Relaxed structures: amorphous Ge31Sb19Se44Te6

A learned potential made each cell by melting and quenching, and DFT then relaxed it at 0 K.

A cell of the glass, with its volume free (Ge30Sb18Se43Te6), relaxed in r2SCAN+rVV10:
97
Lattice="14.068 0 0 0 14.068 0 0 0 14.068" pbc="T T T"
Ge 2.446 12.455 0.004
Sb 6.098 13.114 0.273
Se 12.518 13.292 0.4
Se 3.998 0.618 0.532
Se 0.196 6.326 0.489
Se 4.496 11.13 0.494
Se 5.84 6.476 0.626
Se 8.047 3.669 0.681
Ge 2.378 7.787 0.745
Se 12.319 9.875 0.748
Se 11.876 3.049 0.781
Ge 9.798 2.007 1.294
Se 10.284 6.594 1.552
Ge 8.963 8.619 1.841
Te 9.007 12.334 2.194
Sb 13.025 7.836 2.333
Te 3.417 4.239 2.507
Ge 6.873 7.444 2.542
Ge 10.718 10.374 2.461
Sb 1.018 13.254 2.674
Se 1.295 9.02 2.82
Se 6.529 1.839 3.226
Ge 9.886 0.479 3.341
Se 5.063 8.745 3.457
Se 13.867 4.669 3.784
Sb 3.029 11.539 3.876
Ge 5.506 3.852 4.041
Sb 9.654 4.468 4.062
Ge 7.222 5.642 4.191
Sb 1.921 1.422 4.332
Sb 12.209 1.071 4.381
Ge 2.061 5.432 4.407
Se 11.953 10.434 4.456
Ge 13.383 12.551 4.742
Ge 8.099 1.181 4.936
Ge 2.366 7.968 4.878
Sb 4.271 13.925 4.998
Te 8.485 9.812 5.178
Se 10.697 6.461 5.39
Ge 6.108 8.901 5.598
Ge 12.92 5.67 5.687
Se 1.485 11.176 6.034
Se 8.993 3.025 6.193
Se 4.814 3.252 6.238
Se 14.031 7.795 6.156
Te 6.434 6.45 6.544
Ge 2.625 4.222 6.584
Se 7.266 13.795 6.622
Se 0.929 0.805 6.834
Ge 2.654 13.068 6.995
Sb 11.355 0.885 7.128
Se 4.678 10.028 7.083
Sb 9.665 12.647 7.05
Ge 8.861 8.331 7.419
Se 13.059 4.105 7.496
Se 12.696 12.607 7.666
Se 3.104 6.33 7.906
Ge 0.967 7.217 8.317
Se 11.227 9.25 8.46
Sb 1.754 2.63 8.754
Se 4.08 1.387 8.861
Se 7.61 10.04 8.881
Ge 5.474 8.63 9.055
Sb 6.872 2.832 9.242
Ge 13.231 5.755 9.239
Te 1.171 9.616 9.28
Sb 3.919 12.871 9.439
Sb 10.751 6.812 9.512
Se 9.625 12.818 9.849
Ge 12.099 13.008 10
Se 5.851 5.071 10.056
Sb 9.787 10.207 10.499
Te 9.341 3.57 10.615
Ge 3.482 4.59 10.615
Se 12.457 1.125 10.911
Se 4.764 10.065 11.003
Se 13.737 4.654 11.234
Ge 2.672 9.049 11.34
Se 2.058 12.912 11.317
Ge 1.743 1.348 11.433
Se 12.618 11.118 11.361
Ge 6.16 1.488 11.494
Se 6.427 13.177 11.696
Se 2.8 6.738 11.9
Se 11.186 7.585 11.948
Ge 14.058 7.036 12.125
Ge 3.956 1.803 12.471
Ge 8.081 2.451 12.661
Sb 7.292 7.276 12.696
Se 3.925 4.086 13.042
Sb 10.825 11.992 13.066
Sb 9.72 5.625 13.207
Se 1.536 9.739 13.341
Ge 12.741 1.3 13.36
Se 9.299 0.592 13.495
Se 0.934 1.893 13.673
Se 8.264 9.431 13.749

A cell of the glass, with its volume free (Ge32Sb20Se45Te6), relaxed in r2SCAN+rVV10:
103
Lattice="14.3545 0 0 0 14.3545 0 0 0 14.3545" pbc="T T T"
Ge 11.543 5.447 0.048
Sb 11.326 0.066 0.404
Sb 7.622 5.236 0.415
Se 12.942 7.47 0.477
Ge 10.749 11.815 0.458
Ge 14.219 2.753 0.704
Ge 7.241 13.146 0.756
Se 9.586 6.841 1.135
Sb 0.878 12.484 1.425
Se 6.701 8.621 1.587
Se 12.163 10.364 1.699
Se 0.976 4.754 1.774
Se 8.852 11.804 1.914
Se 6.664 0.611 2.129
Ge 8.914 1.718 2.247
Se 4.001 6.397 2.159
Se 11.801 3.847 2.266
Ge 1.908 7.961 2.3
Sb 13.288 14.335 2.508
Ge 2.063 1.524 2.634
Se 2.944 13.55 2.576
Ge 8.857 8.67 2.802
Se 3.381 9.904 3.115
Ge 5.053 8.296 3.241
Se 4.08 2.674 3.334
Ge 13.56 5.013 3.347
Se 7.956 3.7 3.374
Sb 12.126 11.976 3.729
Ge 9.95 5.185 3.835
Ge 3.068 4.81 3.996
Se 12.861 7.218 3.984
Se 10.38 0.932 4.461
Se 14.253 10.777 4.578
Te 6.934 10.791 4.691
Se 8.316 7.169 4.818
Sb 5.359 13.011 5.244
Ge 5.993 7.253 5.315
Se 0.019 4.37 5.546
Sb 9.677 12.987 5.524
Se 5.122 5.075 5.674
Sb 1.181 12.592 5.912
Ge 14.034 6.724 5.991
Te 1.915 8.071 5.959
Sb 13.658 0.485 6.127
Sb 7.105 2.43 6.199
Se 10.745 4.484 6.183
Ge 9.763 2.422 6.317
Se 9.679 9.748 7.064
Te 7.38 14.033 7.093
Se 4.058 1.03 7.222
Se 4.294 11.641 7.209
Ge 7.193 10.56 7.41
Se 6.117 8.211 7.537
Sb 11.639 13.446 7.694
Sb 2.847 5.009 7.78
Se 12.676 7.324 7.843
Ge 8.698 7.506 7.834
Te 0.152 11.408 8.345
Se 10.64 1.417 8.42
Ge 2.548 2.399 8.446
Ge 0.312 1.281 8.504
Se 7.234 3.608 8.594
Sb 2.119 9.194 8.563
Ge 3.521 13.49 8.724
Sb 12.945 3.296 9.101
Ge 0.106 7.557 9.431
Sb 5.126 5.627 9.545
Ge 10.497 10.122 9.463
Se 9.053 12.217 9.769
Te 0.948 5.111 10.041
Ge 0.542 13.579 9.987
Se 8.593 8.622 10.212
Se 5.605 13.34 10.246
Ge 5.246 10.79 10.277
Sb 7.878 1.803 10.395
Se 10.32 5.224 10.447
Se 2.809 2.171 10.841
Se 3.865 7.633 10.795
Se 12.834 12.95 11.135
Ge 4.455 3.85 11.432
Se 13.466 8.475 11.361
Te 2.759 10.709 11.482
Ge 12.347 2.448 11.645
Ge 9.912 3.215 11.64
Ge 2.23 13.215 11.78
Ge 9.609 7.102 11.992
Ge 8.588 11.822 12.014
Se 6.347 2.698 12.314
Se 7.226 6.256 12.388
Se 6.54 10.506 12.528
Sb 4.566 14.238 12.508
Ge 13.081 0.319 12.758
Se 10.333 10.473 12.895
Se 13.585 4.031 12.957
Sb 0.417 6.962 13.116
Se 8.357 13.933 13.07
Sb 4.572 7.29 13.307
Se 3.684 4.832 13.476
Ge 0.988 14.144 13.683
Se 9.364 3.333 14.013
Se 2.12 8.65 14.23
Se 2.199 1.788 14.331
Sb 5.044 11.86 14.253

A cell of the glass, with its volume free (Ge30Sb18Se43Te6), relaxed in r2SCAN+rVV10:
97
Lattice="14.1655 0 0 0 14.1655 0 0 0 14.1655" pbc="T T T"
Sb 10.211 0.3 0.017
Ge 3.028 4.309 0.122
Se 4.404 6.261 0.05
Sb 7.509 1.264 0.467
Te 0.636 0.34 0.567
Ge 6.25 11.952 0.801
Ge 10.233 6.064 0.885
Se 6 9.621 1.043
Se 3.95 12.776 1.059
Ge 7.958 7.086 1.219
Se 10.813 3.773 1.293
Te 1.589 9.614 1.274
Se 9.658 10.657 1.36
Sb 2.948 1.398 1.99
Ge 2.339 7.134 2.021
Ge 8.683 3.052 2.078
Se 1.914 3.879 2.15
Ge 12.941 13.216 2.201
Se 7.229 4.974 2.433
Sb 12.058 7.327 2.425
Sb 9.963 12.992 2.517
Sb 7.076 13.646 2.692
Ge 2.89 11.376 2.901
Ge 10.485 9.336 3.191
Ge 4.883 9.733 3.178
Se 4.159 7.512 3.599
Se 12.588 1.01 3.713
Sb 14.069 11.26 3.819
Se 5.151 3.201 4.167
Ge 0.87 6.453 4.203
Se 9.065 2.123 4.281
Se 13.399 4.525 4.329
Se 8.71 8.245 4.394
Sb 11.006 5.585 4.492
Se 11.534 10.74 4.753
Ge 6.739 9.559 4.921
Se 1.676 1.883 5.022
Ge 7.162 2.946 5.43
Se 3.985 13.508 5.449
Se 14.048 8.235 5.612
Se 7.278 11.728 5.817
Ge 12.468 0.182 5.911
Ge 3.534 3.125 5.924
Se 7.483 5.217 6.159
Te 2.579 5.627 6.232
Se 13.994 12.489 6.151
Sb 11.622 7.404 6.624
Ge 0.252 3.918 6.668
Se 3.845 9.901 6.654
Ge 5.098 11.909 6.766
Sb 5.697 8.119 6.911
Se 10.355 13.88 6.892
Sb 1.984 0.151 7.012
Se 6.856 1.291 7.083
Se 13.331 1.542 7.686
Ge 9.333 5.779 7.775
Ge 0.68 7.43 7.942
Se 13.062 5.64 8.016
Se 9.392 9.765 8.089
Sb 3.942 2.123 8.378
Se 9.801 3.393 8.371
Sb 5.753 4.702 8.812
Se 1.775 11.482 8.888
Ge 7.493 2.648 8.978
Se 5.553 12.544 9.039
Sb 11.655 13.93 9.232
Se 1.778 3.328 9.299
Se 13.021 9.086 9.306
Sb 7.166 9.178 9.27
Ge 11.123 10.893 9.406
Te 7.816 6.432 9.964
Se 3.12 7.048 9.966
Ge 3.581 12.037 10.332
Se 9.005 13.766 10.296
Ge 0.55 10.226 10.523
Ge 10.654 3.527 10.734
Ge 2.816 4.83 10.842
Se 11.593 5.736 10.887
Se 12.262 1.91 11.012
Ge 7.378 1.376 11.137
Se 5.006 3.997 11.286
Se 3.157 13.923 11.649
Se 13.749 12.059 11.726
Se 4.166 10.223 11.821
Ge 10.463 10.629 11.858
Sb 2.212 8.539 11.968
Se 8.759 3.249 12.089
Te 8.91 8.648 12.534
Ge 9.177 12.657 12.493
Se 6.811 12.216 12.639
Se 1.317 4.757 12.677
Ge 10.872 6.911 12.828
Te 13.133 8.164 13.315
Ge 2.06 12.402 13.361
Sb 12.365 10.839 13.719
Se 4.172 2.254 13.972
Sb 6.697 5.063 13.955

A cell of the glass, with its volume free (Ge32Sb20Se45Te6), relaxed in r2SCAN+rVV10:
103
Lattice="14.516 0 0 0 14.516 0 0 0 14.516" pbc="T T T"
Ge 9.819 11.914 0.016
Se 9.209 2.538 0.761
Ge 1.809 5.791 0.779
Ge 13.938 8.846 0.845
Se 7.894 12.925 0.844
Ge 0.106 2.483 0.957
Se 3.029 11.823 1.283
Ge 11.265 3.871 1.453
Se 10.419 10.15 1.588
Sb 7.066 4.363 1.689
Se 1.732 8.438 1.763
Se 0.714 0.4 1.949
Te 5.461 6.873 1.937
Se 13.987 11.41 1.951
Ge 5.267 10.985 2.28
Sb 11.003 14.189 2.409
Se 14.372 4.265 2.456
Se 12.704 7.759 2.657
Ge 11.785 11.675 2.961
Se 5.598 13.281 3.286
Sb 8.574 5.802 3.695
Sb 8.724 9.946 3.734
Sb 13.451 0.652 3.827
Ge 3.825 5.431 3.754
Sb 8.204 12.851 3.818
Te 3.423 2.644 3.902
Sb 0.787 10.736 4.142
Se 4.28 9.645 4.156
Se 1.521 6.266 4.541
Ge 13.185 9.049 4.609
Se 9.794 3.706 4.674
Ge 0.838 3.77 4.692
Sb 3.395 13.593 4.955
Se 12.821 5.1 5.344
Sb 11.086 10.63 5.356
Sb 13.776 12.845 5.59
Se 6.912 2.615 5.658
Ge 6.923 5.003 5.662
Ge 14.019 7.084 5.879
Ge 4.108 11.197 5.94
Se 4.727 5.832 5.984
Se 6.869 8.805 6.256
Sb 4.476 2.617 6.546
Se 10.443 7.462 6.452
Se 8.064 12.29 6.497
Se 10.438 0.379 6.844
Se 4.74 0.016 6.93
Sb 10.707 4.825 6.912
Se 1.219 14.02 6.926
Se 2.219 10.299 7.189
Ge 6.239 10.91 7.377
Ge 2.225 6.897 7.676
Ge 8.418 7.677 7.674
Se 7.755 5.379 7.907
Sb 8.109 0.1 8.032
Te 1.554 4.125 8.157
Ge 12.251 13.348 8.197
Se 14.206 7.416 8.292
Ge 11.257 2.186 8.413
Ge 1.625 12.223 8.527
Ge 13.457 4.98 8.6
Se 10.849 11.595 9.056
Se 14.088 11.502 9.407
Se 9.179 2.319 9.712
Ge 7.41 10.746 9.686
Se 3.208 7.686 9.756
Se 3.232 13.038 10.045
Te 8.904 8.41 10.136
Se 12.353 0.582 10.222
Sb 9.023 13.008 10.307
Se 4.502 3.233 10.529
Ge 2.189 3.92 10.705
Se 13.238 4.717 11.138
Te 5.209 10.281 11.146
Ge 2.161 6.344 11.326
Se 12.635 8.328 11.3
Ge 13.172 12.728 11.443
Te 6.275 14.253 11.442
Ge 10.189 0.81 11.508
Sb 6.385 7.77 11.804
Ge 0.304 2.629 11.88
Ge 14.293 6.737 11.982
Se 7.739 4.719 12.179
Ge 2.331 12.427 12.248
Se 1.543 10.126 12.468
Se 10.001 10.594 12.58
Se 0.493 13.846 12.61
Sb 5.333 3.809 12.914
Sb 12.686 10.295 12.981
Ge 10.001 3.409 13.055
Ge 6.442 12.007 13.089
Se 3.38 6.712 13.334
Sb 6.35 1.23 13.835
Se 1.701 3.278 13.885
Ge 4.151 12.846 13.918
Se 10.608 5.717 14.138
Ge 8.209 5.922 14.325
Se 14.044 6.343 14.319
Sb 3.244 9.376 14.339
Se 3.879 0.643 14.399
Se 12.518 2.284 14.408
Sb 7.325 8.433 14.393
Se 11.588 13.503 14.445

A cell of the glass, with its volume free (Ge30Sb18Se43Te6), relaxed in r2SCAN+rVV10:
97
Lattice="14.0504 0 0 0 14.0504 0 0 0 14.0504" pbc="T T T"
Ge 8.355 1.411 0.305
Se 8.667 12.918 0.307
Se 0.059 0.789 0.54
Se 12.46 4.976 0.74
Te 5.269 7.787 0.758
Sb 6.254 10.549 1.087
Ge 11.824 1.133 1.249
Ge 2.556 7.867 1.222
Se 8.559 5.224 1.264
Ge 10.637 6.417 1.303
Sb 0.395 11.747 1.427
Sb 5.068 4.146 1.616
Ge 10.565 10.374 1.842
Ge 10.667 12.975 1.896
Se 13.959 9.223 2.256
Ge 9.168 3.086 2.354
Ge 11.746 3.353 2.44
Sb 2.363 4.648 2.442
Sb 8.24 9.252 2.729
Te 4.862 1.561 2.867
Se 4.622 11.249 3.111
Sb 6.263 6.384 3.192
Ge 3.226 9.34 3.183
Sb 1.936 1.904 3.285
Sb 13.579 6.369 3.504
Se 11.042 7.122 3.562
Se 13.123 12.451 3.559
Ge 12.172 10.035 3.779
Se 7.167 13.118 3.878
Se 13.474 3.684 4.137
Ge 9.541 13.53 4.093
Se 8.018 2.923 4.526
Se 4.222 7.538 4.514
Ge 7.75 10.951 4.67
Ge 2.102 12.674 4.782
Sb 2.818 5.086 5.324
Se 2.119 10.157 5.3
Se 5.406 4.588 5.505
Se 9.936 11.597 5.606
Ge 9.447 1.384 5.678
Ge 4.929 1.625 5.715
Se 2.403 2.359 5.848
Se 0.059 7.127 5.98
Se 10.526 4.83 6.055
Ge 13.097 9.331 6.158
Se 4.265 13.19 6.15
Se 7.501 7.764 6.46
Ge 6.379 9.961 6.506
Sb 11.676 2.59 6.738
Se 0.591 13.005 6.842
Ge 3.907 9.434 6.999
Se 7.884 0.62 7.36
Ge 6.039 6.093 7.375
Se 11.054 8.416 7.49
Ge 11.158 6.009 7.98
Ge 0.486 10.643 7.973
Ge 2.719 13.437 8.028
Sb 3.58 6.816 8.264
Sb 9.205 12.656 8.342
Te 7.466 4.217 8.54
Se 7.237 10.94 8.56
Se 13.191 5.158 8.864
Te 3.265 11.049 9.144
Se 3.025 4.33 9.186
Te 10.524 1.983 9.251
Se 12.746 11.525 9.549
Ge 9.35 5.645 9.639
Se 5.11 0.733 9.885
Ge 2.54 1.185 9.926
Se 0.945 8.192 9.852
Sb 10.888 9.518 9.998
Se 8.517 7.787 10.174
Ge 12.094 3.688 10.421
Sb 4.926 7.919 10.593
Se 8.365 13.355 10.885
Sb 5.834 12.343 10.956
Se 1.645 13.45 11.404
Ge 3.524 4.618 11.477
Sb 12.804 7.856 11.52
Se 10.403 4.924 11.65
Se 13.965 2.988 11.655
Se 5.633 5.678 11.689
Ge 2.49 7.919 11.684
Sb 0.027 10.503 11.723
Sb 13.382 0.421 12.067
Ge 5.382 1.446 12.197
Se 7.358 2.65 12.38
Se 7.422 10.067 12.43
Ge 9.464 11.545 12.357
Se 3.332 2.577 12.698
Se 1.905 5.849 12.732
Ge 8.138 7.639 12.672
Se 5.191 13.463 13.35
Se 10.6 1.853 13.376
Se 2.357 9.602 13.412
Te 10.599 8.419 13.571
Se 12.577 11.699 13.601

A cell of the glass, with its volume free (Ge32Sb20Se45Te6), relaxed in r2SCAN+rVV10:
103
Lattice="14.4753 0 0 0 14.4753 0 0 0 14.4753" pbc="T T T"
Sb 11.14 5.053 0.066
Se 10.183 11.927 0.058
Sb 14.097 8.587 0.364
Ge 0.5 1.241 0.511
Se 10.152 8.179 0.525
Ge 0.508 4.629 0.634
Se 2.155 3.006 1.104
Se 12.947 3.54 1.209
Se 7.266 10.337 1.521
Ge 9.668 10.195 1.624
Ge 8.794 3.418 1.733
Se 4.098 8.777 1.858
Ge 0.614 6.718 1.991
Ge 13.763 12.483 2.013
Se 6.788 2.003 2.062
Ge 9.962 14.091 2.161
Sb 6.265 7.412 2.488
Se 0.541 14.396 2.633
Se 0.517 10.488 2.736
Se 10.546 1.928 2.896
Te 4.586 5.14 2.975
Te 4.029 12.638 3.121
Ge 11.717 12.631 3.431
Ge 2.53 6.602 3.593
Se 13.28 6.911 3.596
Se 10.731 10.401 3.675
Se 8.2 13.369 3.779
Te 8.821 4.956 4.045
Ge 7.442 1.105 4.12
Ge 3.444 8.866 4.233
Ge 2.231 11.151 4.245
Se 1.702 4.653 4.867
Sb 6.034 8.798 5.039
Se 5.415 0.897 5.391
Sb 9.365 2.513 5.37
Ge 14.049 5.546 5.36
Ge 12.862 0.626 5.544
Se 12.542 3.752 5.521
Sb 5.548 12.723 5.472
Se 12.614 12.558 5.713
Sb 5.896 4.13 5.785
Se 0.81 0.968 6.05
Sb 1.091 12.409 6.402
Sb 13.272 9.082 6.81
Se 9.153 10.193 7.02
Sb 6.346 6.764 7.053
Se 8.451 13.699 7.231
Se 10.306 6.471 7.309
Sb 3.382 4.04 7.436
Sb 3.463 6.92 7.444
Se 3.624 12.759 7.425
Se 14.277 6.677 7.469
Se 1.103 9.916 7.5
Se 7.627 3.068 7.639
Ge 12.79 3.429 7.886
Ge 6.618 0.798 8.03
Se 11.888 1.161 8.008
Ge 3.809 0.707 8.342
Ge 1.169 1.112 8.442
Ge 10.051 8.561 8.46
Ge 8.426 11.822 8.668
Se 0.487 3.443 8.865
Sb 11.987 5.667 9.145
Se 6.223 10.991 9.118
Se 12.203 9.248 9.196
Ge 13.61 0.468 9.717
Se 4.839 3.734 9.811
Se 13.424 12.543 9.83
Ge 6.463 8.513 9.887
Se 3.042 7.266 9.97
Se 10.209 3.878 10.309
Sb 1.426 11.828 10.34
Se 7.493 0.503 10.506
Se 8.867 8.102 10.473
Ge 7.895 4.95 10.64
Ge 5.074 6.145 10.75
Te 10.07 12.139 10.65
Se 4.039 14.411 10.706
Ge 9.968 0.442 10.835
Se 0.29 9.672 11.344
Ge 2.188 1.24 11.591
Ge 7.537 2.609 11.662
Sb 4.789 11.379 11.667
Ge 3.836 3.24 12.049
Sb 13.427 1.664 12.258
Ge 11.14 3.271 12.494
Te 0.444 5.151 12.522
Se 5.785 8.993 12.477
Sb 10.04 9.839 12.809
Sb 12.754 6.875 12.891
Ge 1.281 12.662 12.925
Se 4.137 5.482 13.05
Se 8.064 5.753 12.969
Se 6.643 12.545 13.009
Se 9.343 1.712 13.136
Sb 1.918 8.6 13.074
Se 5.764 2.351 13.327
Se 12.003 14.241 13.329
Ge 7.493 10.389 13.564
Se 2.517 0.106 13.807
Sb 13.32 12.029 13.844
Te 2.962 11.047 14.13
Ge 6.293 4.726 14.351
